Relaxed structures: Al3Mo on amorphous SiO2

The learned potential PET-MAD made the oxide and the electrode by melting and quenching. DFT then relaxed the atoms toward forces of 0.1 eV/Å.

A periodic stack of oxide and electrode (Al56Mo18O68Si34), relaxed in r2SCAN:
176
Lattice="10.5 0 0 0 10.5 0 0 0 25.1335" pbc="T T T"
Si 6.581 0.018 0.141
Si 6.485 5.363 0.304
Si 3.644 6.421 0.419
O 8.87 3.236 0.563
O 5.219 6.267 0.657
O 2.889 5.06 0.943
Si 3.896 0.697 1.018
Si 0.191 7.553 0.976
O 9.068 7.683 0.982
O 0.51 5.969 1.109
O 5.258 10.284 1.057
O 7.85 10.396 1.123
O 3.23 7.683 1.332
O 2.609 10.277 1.333
O 0.815 3.31 1.425
O 7.488 5.504 1.578
Si 1.461 4.797 1.661
Si 9.787 2.877 1.844
Si 8.206 6.853 2.077
Si 2.483 8.875 2.1
O 3.946 1.867 2.16
O 0.92 8.416 2.172
O 9.625 1.322 2.377
Si 8.15 0.596 2.54
O 7.166 1.864 2.726
O 7.069 7.783 2.755
O 9.296 3.854 3.036
O 9.353 6.566 3.176
O 1.544 4.878 3.289
O 5.446 3.697 3.486
O 3.23 9.197 3.535
Si 4.267 2.515 3.621
O 7.808 10.062 3.776
Si 6.573 2.601 4.034
O 3.346 6.719 4.106
Si 7.156 8.591 4.151
O 2.898 2.912 4.395
O 5.323 1.617 4.564
Si 9.264 3.828 4.646
Si 1.696 3.976 4.636
Si 3.972 8.182 4.554
O 5.568 8.489 4.697
Si 9.474 6.771 4.759
O 7.853 3.018 4.975
O 0.271 3.263 5.041
O 0.545 7.166 5.077
O 8.287 7.856 5.12
Si 2.103 6.676 5.224
O 9.148 5.288 5.354
O 2.069 5.134 5.745
O 2.911 8.021 5.951
Al 5.57 4.84 7.064
Al 2.492 9.211 7.481
Al 4.791 10.414 7.639
Al 10.391 9.783 7.889
Al 7.564 1.444 8.174
Al 7.11 9.246 8.248
Al 7.872 4.117 8.435
Al 6.783 6.674 8.397
Al 5.397 2.857 8.714
Al 0.47 5.937 8.82
Al 10.055 2.138 9.053
Al 1.791 3.485 9.059
Al 4.227 5.655 9.195
Al 3.239 1.084 9.564
Al 2.325 7.629 9.635
Al 9.378 7.811 9.599
Al 4.742 8.468 9.641
Mo 8.838 10.498 9.89
Mo 5.725 0.416 9.977
Al 0.848 10.236 10.38
Al 9.605 4.309 10.51
Mo 6.638 5.154 10.596
Mo 3.907 3.483 10.669
Mo 7.056 8.034 10.737
Al 7.221 2.46 10.786
Al 1.905 5.169 11.096
Mo 3.028 9.617 11.429
Mo 4.182 6.564 11.696
Al 1.934 1.758 11.755
Mo 9.643 1.616 11.904
Al 1.219 7.678 11.964
Al 9.335 9.163 11.996
Al 7.264 0.049 12.067
Al 8.877 6.643 12.097
Al 4.617 1.336 12.211
Al 5.269 8.989 12.391
Mo 8.068 4.274 12.559
Al 5.479 4.007 12.654
Al 0.254 3.898 12.88
Al 1.102 10.043 13.121
Al 2.934 3.664 13.214
Mo 6.3 6.507 13.177
Al 7.279 2.113 13.599
Al 1.751 5.999 13.93
Al 3.247 8.199 13.945
Mo 7.542 8.5 13.933
Mo 10.157 8.128 14.212
Al 9.198 0.229 14.283
Mo 3.295 0.308 14.314
Al 1.064 1.814 14.284
Al 9.414 5.596 14.416
Al 5.873 0.042 14.476
Mo 4.309 5.342 14.651
Al 4.688 2.578 14.899
Mo 9.298 2.973 15.019
Al 6.945 4.53 15.114
Mo 1.162 4.105 15.627
Al 5.646 7.243 15.793
Mo 1.477 9.653 15.862
Al 0.427 6.804 16.241
Al 7.448 1.679 16.253
Mo 2.972 6.827 16.281
Al 8.187 7.015 16.295
Al 2.525 1.75 16.525
Al 4.043 9.265 16.522
Al 10.37 1.218 16.592
Al 7.009 9.46 16.585
Al 3.602 4.219 16.798
Al 9.648 9.097 16.969
Al 5.052 1.082 17.093
Al 9.339 4.606 17.088
Al 1.491 5.293 17.994
Al 1.515 8.014 18.386
Al 9.521 6.681 18.568
O 1.935 4.634 19.515
O 7.236 10.225 19.51
O 9.199 1.51 19.7
O 1.602 1.809 19.931
O 6.382 7.41 19.978
O 6.754 2.413 20.163
O 4.176 2.68 20.225
Si 7.724 1.116 20.313
Si 6.793 8.914 20.423
Si 0.056 1.98 20.496
O 5.645 4.857 20.636
Si 5.545 3.247 20.886
O 10.373 3.559 20.854
Si 1.235 4.502 20.942
Si 1.492 7.497 20.941
Si 2.816 2.235 20.986
Si 6.263 6.259 21.194
O 3.065 7.508 21.422
O 0.93 5.997 21.468
O 5.779 9.623 21.526
O 7.987 8.76 21.565
O 0.094 0.946 21.711
O 7.749 5.842 21.728
O 2.242 3.528 21.825
O 7.723 0.789 21.935
O 3.219 1.006 21.965
O 0.758 8.513 22.019
O 5.373 6.984 22.364
O 5.454 2.954 22.497
Si 7.145 9.848 22.474
Si 3.924 7.666 22.769
Si 8.525 5.941 23.154
Si 0.123 0.695 23.276
O 7.85 3.132 23.287
O 9.28 7.321 23.271
O 3.782 9.226 23.318
Si 3.115 0.218 23.371
Si 10.379 8.451 23.363
O 9.636 4.795 23.576
O 9.661 9.92 23.595
O 1.555 0.176 23.771
Si 6.361 2.855 23.83
O 10.263 2.115 23.937
O 3.37 6.733 23.993
O 6.838 9.526 24.015
Si 9.216 3.321 24.109
O 7.326 5.966 24.224
O 3.753 1.128 24.588
O 6.424 1.447 24.576
O 0.745 8.117 24.705
O 5.951 3.904 24.997

A periodic stack of oxide and electrode (Al56Mo18O68Si34), relaxed in r2SCAN:
176
Lattice="10.5 0 0 0 10.5 0 0 0 27.0986" pbc="T T T"
O 5.376 4.95 0.212
Si 3.58 8.078 0.383
Si 5.264 3.402 0.666
O 6.785 2.874 0.819
O 9.449 3.565 0.757
Si 0.323 4.446 0.845
Si 5.926 6.289 0.942
O 7.334 9.558 1.046
O 1.666 3.572 1.109
O 4.65 7.232 1.252
O 2.919 9.178 1.351
Si 8.227 2.846 1.564
O 8.633 1.296 1.75
O 2.53 1.246 1.832
O 4.265 3.308 1.951
Si 2.708 2.826 2.096
O 0.118 5.47 2.078
O 6.805 5.852 2.23
Si 8.077 10.359 2.234
Si 2.657 10.277 2.487
O 9.306 9.436 2.692
O 7.967 3.577 2.993
O 1.312 9.883 3.267
O 7.07 0.108 3.473
Si 7.47 5.047 3.475
O 2.337 3.191 3.626
Si 10.389 5.966 3.596
O 3.843 10.363 3.586
O 0.274 7.517 3.681
Si 0.001 9.082 3.704
O 8.822 5.78 4.012
O 4.929 7.212 4.163
O 6.292 4.922 4.596
O 0.953 5.231 4.572
O 0.134 1.572 4.781
Si 2.193 4.244 4.844
Si 5.005 5.808 5.046
Si 6.829 0.039 5.071
O 3.617 4.977 5.09
Si 3.971 0.091 5.184
O 10.067 9.533 5.211
O 5.429 0.803 5.42
Si 5.24 8.093 5.54
O 6.614 8.97 5.486
Si 9.745 0.531 5.713
O 2.688 0.895 5.744
O 8.145 0.701 5.807
Si 1.341 1.759 5.908
O 4.039 9.125 5.886
O 1.763 3.297 6.111
O 5.287 6.7 6.425
O 0.27 0.983 7.011
Al 0.734 8.39 8.748
Al 0.331 0.624 8.965
Al 10.207 5.228 9.098
Al 1.637 3.375 9.241
Al 7.809 6.564 9.224
Al 7.801 3.907 9.344
Al 5.293 5.234 9.322
Al 8.13 1.179 9.646
Al 5.463 7.876 9.642
Al 5.575 2.574 9.737
Al 2.279 6.396 9.668
Al 3.018 8.992 9.909
Al 5.453 10.463 9.85
Al 8.02 9.08 10.063
Al 2.517 1.158 10.515
Al 10.109 2.682 10.785
Al 10.085 7.303 10.813
Al 3.479 3.822 11.034
Al 0.44 9.836 11.391
Mo 8.602 5.337 11.533
Al 0.837 4.957 11.567
Mo 4.19 6.544 11.614
Mo 7.715 2.636 11.815
Mo 6.035 4.466 11.786
Al 6.81 7.178 11.911
Mo 4.679 1.382 12.026
Mo 1.808 7.793 12.265
Al 4.472 9.12 12.271
Al 7.019 0.054 12.35
Mo 8.896 8.641 12.72
Al 9.46 0.958 12.846
Mo 1.691 2.666 12.751
Al 9.726 3.63 13.207
Al 2.428 0.045 13.259
Al 2.48 5.605 13.478
Al 4.059 3.489 13.56
Al 10.115 6.367 13.558
Al 6.333 2.338 13.835
Al 5.241 5.87 13.888
Al 7.595 4.855 14.286
Al 6.425 8.574 14.27
Al 0.567 8.939 14.267
Mo 4.76 0.356 14.509
Mo 3.577 7.986 14.568
Al 0.5 1.224 15.012
Al 0.993 4.048 15.024
Al 8.61 10.118 15.026
Mo 8.518 2.345 15.153
Al 2.883 2.097 15.342
Al 8.574 7.492 15.264
Mo 1.398 6.833 15.648
Al 3.613 5.38 15.942
Mo 5.186 3.299 15.959
Mo 2.489 9.893 15.994
Mo 6.127 6.527 16.111
Mo 6.627 0.965 16.165
Mo 9.493 5.249 16.308
Al 5.247 9.106 16.488
Al 0.086 9.438 16.901
Al 7.465 3.899 17.017
Al 10.158 2.95 17.175
Al 4.178 0.917 17.343
Al 3.289 7.612 17.384
Mo 7.94 8.88 17.381
Al 1.379 4.998 17.538
Al 1.493 1.181 17.623
Al 8.815 0.813 17.668
Al 3.283 3.354 17.934
Al 10.152 7.201 17.903
Al 7.795 6.261 18.129
Al 5.338 5.058 18.291
Al 5.935 2.444 18.649
Al 5.735 7.719 18.675
Al 6.412 10.401 18.806
O 0.256 7.245 19.806
O 1.019 1.857 20.535
O 0.525 4.64 20.703
O 1.805 9.653 20.825
Si 0.755 8.401 20.971
Si 0.02 6.116 21.094
Si 0.37 3.137 21.34
O 9.849 9.032 21.449
Si 1.659 0.676 21.492
O 9.309 2.838 21.505
O 9.03 6.062 21.72
O 1.009 7.107 21.986
O 2.958 1.429 22.136
O 6.729 2.649 22.132
O 8.407 0.453 22.304
Si 8.227 2.036 22.386
O 3.842 6.781 22.353
O 6.67 7.195 22.468
O 0.575 0.447 22.693
Si 9.702 10.078 22.671
O 1.147 3.206 22.774
O 3.558 4.153 22.759
Si 7.944 6.287 22.923
Si 2.698 2.792 23.043
Si 5.2 7.282 23.157
O 7.288 4.921 23.436
Si 3.578 5.602 23.505
Si 6.87 3.396 23.608
O 5.002 8.774 23.726
O 8.239 2.545 23.966
O 9.573 9.387 24.097
O 8.7 6.936 24.191
O 4.952 6.092 24.299
O 5.609 3.136 24.545
O 3.057 2.381 24.561
O 2.353 5.655 24.567
O 4.929 0.577 24.908
Si 9.612 8.027 24.953
O 0.609 7.482 25.119
Si 5.224 9.519 25.138
Si 4.53 2.101 25.17
O 6.758 9.331 25.604
Si 1.527 6.341 25.793
O 4.265 8.882 26.262
O 9.044 8.387 26.425
O 0.59 5.255 26.561
O 4.494 2.44 26.731
Si 7.503 8.612 26.846
O 2.488 7.049 26.883
O 6.891 7.138 27.074

A periodic stack of oxide and electrode (Al56Mo18O68Si34), relaxed in r2SCAN:
176
Lattice="10.5 0 0 0 10.5 0 0 0 27.8109" pbc="T T T"
O 4.67 1.43 0.014
O 7.737 8.383 0.417
Si 9.171 7.634 0.687
O 2.546 0.317 1.016
Si 6.297 8.852 0.99
O 10.002 8.77 1.432
Si 5.277 1.295 1.507
O 9.387 6.29 1.614
O 6.107 10.4 1.575
O 5.894 2.733 2.059
O 6.1 7.73 2.109
O 0.441 0.427 2.281
O 1.488 6.062 2.305
O 3.626 4.36 2.39
Si 2.046 0.724 2.537
O 3.975 1.576 2.585
Si 10.432 5.695 2.736
Si 9.973 9.746 2.69
Si 4.531 3.135 2.946
O 10.368 4.077 2.889
Si 2.87 5.662 3.072
O 1.669 2.183 3.24
O 3.96 6.85 3.196
O 8.518 10.342 3.171
Si 5.473 7.341 3.51
O 2.595 10.08 3.588
Si 0.306 2.85 3.874
O 0.052 8.951 3.969
O 9.43 2.04 4.209
O 10.033 6.269 4.2
O 6.356 6.222 4.304
O 5.598 8.687 4.409
Si 8.464 0.764 4.533
O 4.763 3.418 4.501
O 2.413 5.356 4.577
O 6.91 1.138 4.939
Si 2.896 10.043 5.186
O 4.034 0.728 5.328
O 0.885 3.321 5.324
Si 10.477 9.364 5.532
O 9.222 10.402 5.71
Si 1.778 4.567 5.827
Si 9.901 6.421 5.811
Si 5.564 0.964 5.904
Si 6.699 6.105 5.908
O 3.623 8.76 5.934
O 1.411 10.08 5.901
Si 5.264 8.701 6.009
Si 4.719 3.707 6.112
O 8.319 6.026 6.16
O 10.169 7.96 6.288
O 5.831 4.84 6.446
O 0.626 5.543 6.502
O 3.176 4.069 6.588
O 6.004 7.407 6.637
O 5.847 10.06 6.691
O 5.336 2.334 6.759
Al 2.265 8.445 9.071
Al 6.955 2.977 9.53
Al 3.175 0.167 9.906
Al 5.959 0.397 9.883
Al 9.512 2.511 9.895
Al 8.294 7.953 9.949
Al 8.559 10.496 9.986
Al 1.682 2.425 10.09
Al 8.089 5.295 10.056
Al 0.65 10.206 10.458
Al 2.693 6.475 10.617
Al 4.332 2.395 10.667
Al 0.29 4.711 10.686
Al 0.312 7.46 10.661
Al 4.543 8.439 10.675
Al 5.47 4.69 10.901
Al 6.549 7.126 11.682
Al 2.839 4.104 11.941
Al 6.741 1.982 12.101
Mo 2.35 8.812 12.117
Mo 7.007 9.771 12.109
Mo 4.573 0.288 12.205
Mo 8.826 3.722 12.192
Al 9.459 1.109 12.442
Mo 9.589 8.911 12.437
Mo 2.02 0.974 12.504
Mo 4.283 6.201 12.575
Al 8.874 6.33 12.646
Al 0.701 3.22 12.948
Mo 0.987 6.001 12.856
Al 4.831 8.54 13.333
Al 6.699 4.855 13.355
Mo 4.648 3.008 13.626
Mo 7.073 7.686 14.237
Mo 0.699 9.97 14.217
Al 7.928 2.563 14.366
Al 2.488 7.526 14.433
Mo 5.935 0.608 14.466
Al 2.626 4.893 14.498
Al 8.393 10.113 14.501
Al 3.293 10.234 14.573
Al 9.885 4.652 14.659
Al 2.518 2.235 14.83
Al 9.894 7.56 14.822
Mo 10.327 1.715 15.033
Al 5.044 5.92 15.084
Al 6.041 3.276 15.838
Al 7.803 5.921 15.833
Al 5.193 8.755 15.908
Mo 0.922 6.065 16.507
Mo 7.615 1.137 16.639
Mo 4.432 1.183 16.586
Al 0.966 3.534 16.552
Al 1.4 8.564 16.598
Mo 3.695 4.015 16.708
Al 1.719 0.7 16.762
Mo 8.565 3.753 16.79
Al 7.681 8.554 16.814
Al 9.807 10.116 16.797
Al 3.397 6.767 17.106
Al 9.93 1.906 17.988
Al 5.608 5.129 18.015
Al 3.5 9.485 17.994
Al 10.04 7.75 18.21
Al 5.991 10.252 18.172
Al 5.925 2.534 18.379
Al 7.905 6.201 18.52
Al 5.535 7.769 18.523
Al 3.116 2.225 18.626
Al 2.225 4.865 18.611
Al 10.183 4.886 18.639
Al 8.007 3.68 19.526
Al 7.956 1.111 19.563
Al 0.969 2.773 19.855
Si 0.032 8.74 20.445
O 7.704 10.316 20.691
O 0.277 10.402 20.722
O 6.715 7.852 21.147
O 1.454 8.198 21.085
O 2.635 5.922 21.55
O 9.317 8.409 21.541
Si 7.811 9.024 21.609
O 5.204 5.58 21.704
O 4.118 8.009 21.75
O 1.02 2.155 21.828
Si 5.511 7.178 21.996
Si 2.569 7.507 21.962
Si 0.462 0.58 22.15
O 3.267 3.54 22.26
Si 3.786 5.078 22.338
Si 1.844 3.134 22.93
O 9.686 0.56 23.197
O 7.421 9.346 23.166
O 1.395 10.274 23.252
O 0.936 4.414 23.356
O 5.921 7.26 23.559
O 2.252 7.558 23.564
O 3.818 5.51 23.912
O 2.083 2.27 24.256
Si 6.744 8.431 24.308
Si 0.125 10.267 24.338
Si 2.945 6.634 24.71
O 9.869 6.04 24.792
Si 0.577 4.959 24.875
O 10.222 8.8 24.859
O 7.876 7.735 25.225
O 5.698 9.279 25.208
O 1.823 5.784 25.513
Si 9.449 7.481 25.454
O 0.336 0.81 25.569
Si 1.223 2.179 25.641
O 0.368 3.575 25.743
O 3.758 7.55 25.751
Si 4.497 8.906 26.235
O 3.418 10.117 26.381
O 2.278 2.006 26.838
O 9.76 7.33 27.029
Si 3.198 0.824 27.451
O 5.159 8.659 27.682
